Relaxed surfaces of NiAl2Ag6 (I4/mmm)

Miller indices refer to the conventional cell with roughly a = 2.9 Å, c = 33.6 Å. A slab's termination, or an adsorbate's site, needn't be the most stable one. Unless it was free, the lattice is the bulk crystal's, which may come from another functional.

A (001) slab (6 Ag, 2 Al and 1 Ni atoms), relaxed in r2SCAN with the first 5 atoms held:
9
Lattice="2.9036 0 0 0 2.9036 0 0 0 29.1236" pbc="T T F"
Ni 0 0 10.452
Al 1.452 1.452 11.85
Ag 0 0 13.705
Ag 1.452 1.452 15.789
Ag 0 0 17.829
Ag 0 0 7.229
Al 1.452 1.452 9.029
Ag 1.452 1.452 19.887
Ag 0 0 21.887

A (001) slab with O added as an adsorbate (24 Ag, 8 Al, 4 Ni and 1 O atoms), relaxed in r2SCAN with the first 24 atoms held:
37
Lattice="5.8072 0 0 0 5.8072 0 0 0 29.1236" pbc="T T F"
Ag 0 0 5.987
Ag 2.904 0 5.987
Ag 0 2.904 5.987
Ag 2.904 2.904 5.987
Ag 1.452 1.452 7.986
Ag 4.355 1.452 7.986
Ag 1.452 4.355 7.986
Ag 4.355 4.355 7.986
Ag 0 0 10.044
Ag 2.904 0 10.044
Ag 0 2.904 10.044
Ag 2.904 2.904 10.044
Ag 1.452 1.452 12.085
Ag 4.355 1.452 12.085
Ag 1.452 4.355 12.085
Ag 4.355 4.355 12.085
Ag 0 0 14.169
Ag 2.904 0 14.169
Ag 0 2.904 14.169
Ag 2.904 2.904 14.169
Al 1.452 1.452 16.023
Al 4.355 1.452 16.023
Al 1.452 4.355 16.023
Al 4.355 4.355 16.023
Ni 2.899 0.002 17.444
Ni 0.005 2.901 17.444
Ni 2.906 2.908 17.444
Ni 5.805 5.803 17.444
Al 1.452 1.452 18.778
Al 4.355 4.355 18.778
Al 4.355 1.452 18.921
Al 1.452 4.355 18.864
O 1.452 4.355 20.624
Ag 2.612 0.57 20.945
Ag 0.291 2.334 20.945
Ag 3.473 3.195 20.945
Ag 5.237 5.516 20.945

A (001) slab (24 Ag, 8 Al and 4 Ni atoms), relaxed in r2SCAN with the first 24 atoms held:
36
Lattice="5.8072 0 0 0 5.8072 0 0 0 29.1236" pbc="T T F"
Ag 0 0 5.987
Ag 2.904 0 5.987
Ag 0 2.904 5.987
Ag 2.904 2.904 5.987
Ag 1.452 1.452 7.986
Ag 4.355 1.452 7.986
Ag 1.452 4.355 7.986
Ag 4.355 4.355 7.986
Ag 0 0 10.044
Ag 2.904 0 10.044
Ag 0 2.904 10.044
Ag 2.904 2.904 10.044
Ag 1.452 1.452 12.085
Ag 4.355 1.452 12.085
Ag 1.452 4.355 12.085
Ag 4.355 4.355 12.085
Ag 0 0 14.169
Ag 2.904 0 14.169
Ag 0 2.904 14.169
Ag 2.904 2.904 14.169
Al 1.452 1.452 16.023
Al 4.355 1.452 16.023
Al 1.452 4.355 16.023
Al 4.355 4.355 16.023
Ni 0 0 17.417
Ni 2.904 0 17.417
Ni 0 2.904 17.417
Ni 2.904 2.904 17.417
Al 1.452 1.452 18.849
Al 4.355 1.452 18.849
Al 1.452 4.355 18.849
Al 4.355 4.355 18.849
Ag 2.901 0.003 20.656
Ag 0.003 2.901 20.656
Ag 2.906 2.907 20.656
Ag 5.804 5.804 20.656

A (001) slab (24 Ag, 8 Al and 4 Ni atoms), relaxed in HSE06+D4 with the first 24 atoms held:
36
Lattice="5.8072 0 0 0 5.8072 0 0 0 29.1236" pbc="T T F"
Ag 0 0 5.987
Ag 2.904 0 5.987
Ag 0 2.904 5.987
Ag 2.904 2.904 5.987
Ag 1.452 1.452 7.986
Ag 4.355 1.452 7.986
Ag 1.452 4.355 7.986
Ag 4.355 4.355 7.986
Ag 0 0 10.044
Ag 2.904 0 10.044
Ag 0 2.904 10.044
Ag 2.904 2.904 10.044
Ag 1.452 1.452 12.085
Ag 4.355 1.452 12.085
Ag 1.452 4.355 12.085
Ag 4.355 4.355 12.085
Ag 0 0 14.169
Ag 2.904 0 14.169
Ag 0 2.904 14.169
Ag 2.904 2.904 14.169
Al 1.452 1.452 16.023
Al 4.355 1.452 16.023
Al 1.452 4.355 16.023
Al 4.355 4.355 16.023
Ni 0 0 17.354
Ni 2.904 0 17.354
Ni 0 2.904 17.354
Ni 2.904 2.904 17.354
Al 1.452 1.452 18.75
Al 4.355 1.452 18.75
Al 1.452 4.355 18.75
Al 4.355 4.355 18.75
Ag 0 0 20.555
Ag 2.904 0 20.555
Ag 0 2.904 20.555
Ag 2.904 2.904 20.555

A (001) slab with O added as an adsorbate (24 Ag, 8 Al, 4 Ni and 1 O atoms), relaxed in HSE06+D4 with the first 24 atoms held:
37
Lattice="5.8072 0 0 0 5.8072 0 0 0 29.1236" pbc="T T F"
Ag 0 0 5.987
Ag 2.904 0 5.987
Ag 0 2.904 5.987
Ag 2.904 2.904 5.987
Ag 1.452 1.452 7.986
Ag 4.355 1.452 7.986
Ag 1.452 4.355 7.986
Ag 4.355 4.355 7.986
Ag 0 0 10.044
Ag 2.904 0 10.044
Ag 0 2.904 10.044
Ag 2.904 2.904 10.044
Ag 1.452 1.452 12.085
Ag 4.355 1.452 12.085
Ag 1.452 4.355 12.085
Ag 4.355 4.355 12.085
Ag 0 0 14.169
Ag 2.904 0 14.169
Ag 0 2.904 14.169
Ag 2.904 2.904 14.169
Al 1.452 1.452 16.023
Al 4.355 1.452 16.023
Al 1.452 4.355 16.023
Al 4.355 4.355 16.023
Ni 2.893 0 17.382
Ni 0.01 2.904 17.382
Ni 2.904 2.914 17.382
Ni 0 5.797 17.382
Al 1.452 1.452 18.679
Al 4.355 4.355 18.679
Al 4.355 1.452 18.805
Al 1.452 4.355 18.785
O 1.452 4.355 20.547
Ag 2.639 0.516 20.789
Ag 0.264 2.388 20.789
Ag 3.419 3.168 20.789
Ag 5.292 5.543 20.789
